Relaxed point defects in Sc5AsTe5 (C2/m)

Each is one defect in a periodic cell, named by the atoms that it adds and removes. Nearby atoms may have rearranged, and its site needn't be the most stable one. Unless it was free, the lattice is the bulk crystal's, which may come from another functional.

One Sc vacancy (As6Sc29Te30), relaxed in r2SCAN+rVV10:
65
Lattice="12.8676 0 0.0161 9.0409 8.6694 -7.6879 -9.0409 8.6694 7.6879" pbc="T T T"
Sc 13.015 8.669 -6.448
Te 19.377 8.669 -6.407
Sc 16.709 8.669 -5.284
Te 16.812 5.778 -5.1
Te 10.374 8.669 -5.124
Te 16.812 11.561 -5.1
Te 7.738 5.776 -3.844
Te 14.211 8.669 -3.836
Te 7.738 11.562 -3.844
Te 11.538 5.776 -2.577
Te 5.126 8.669 -2.583
Te 11.538 11.562 -2.577
Sc 11.697 8.669 -2.481
Sc 11.71 2.863 -2.39
Sc 5.276 5.785 -2.416
Sc 5.276 11.553 -2.416
Sc 11.71 14.476 -2.39
Te 9.001 2.898 -1.334
Te 2.577 5.781 -1.342
Te 9.002 8.669 -1.344
Te 2.577 11.558 -1.342
Te 9.001 14.441 -1.334
Sc 2.417 2.871 -1.205
Sc 8.863 5.786 -1.207
Sc 2.452 8.669 -1.212
Sc 8.863 11.553 -1.207
Sc 2.417 14.468 -1.205
As 6.434 0 0.008
Sc 6.434 2.887 0.008
As 0 3.038 0
Sc 0 5.85 0
As 6.434 5.78 0.008
As 0 8.669 0
Sc 6.434 8.669 0.008
Sc 0 11.489 0
As 6.434 11.559 0.008
As 0 14.301 0
Sc 6.434 14.452 0.008
Sc 10.451 2.871 1.222
Sc 4.005 5.786 1.223
Sc 10.416 8.669 1.228
Sc 4.005 11.553 1.223
Sc 10.451 14.468 1.222
Te 3.866 2.898 1.35
Te 10.291 5.781 1.358
Te 3.866 8.669 1.361
Te 10.291 11.558 1.358
Te 3.866 14.441 1.35
Sc 1.158 2.863 2.406
Sc 7.591 5.785 2.432
Sc 7.591 11.553 2.432
Sc 1.158 14.476 2.406
Sc 1.171 8.669 2.497
Te 1.33 5.776 2.593
Te 7.742 8.669 2.599
Te 1.33 11.562 2.593
Te 5.129 5.776 3.86
Te -1.343 8.669 3.852
Te 5.129 11.562 3.86
Te -3.944 5.778 5.116
Te 2.494 8.669 5.14
Te -3.944 11.561 5.116
Sc -3.842 8.669 5.3
Te -6.51 8.669 6.423
Sc -0.147 8.669 6.464
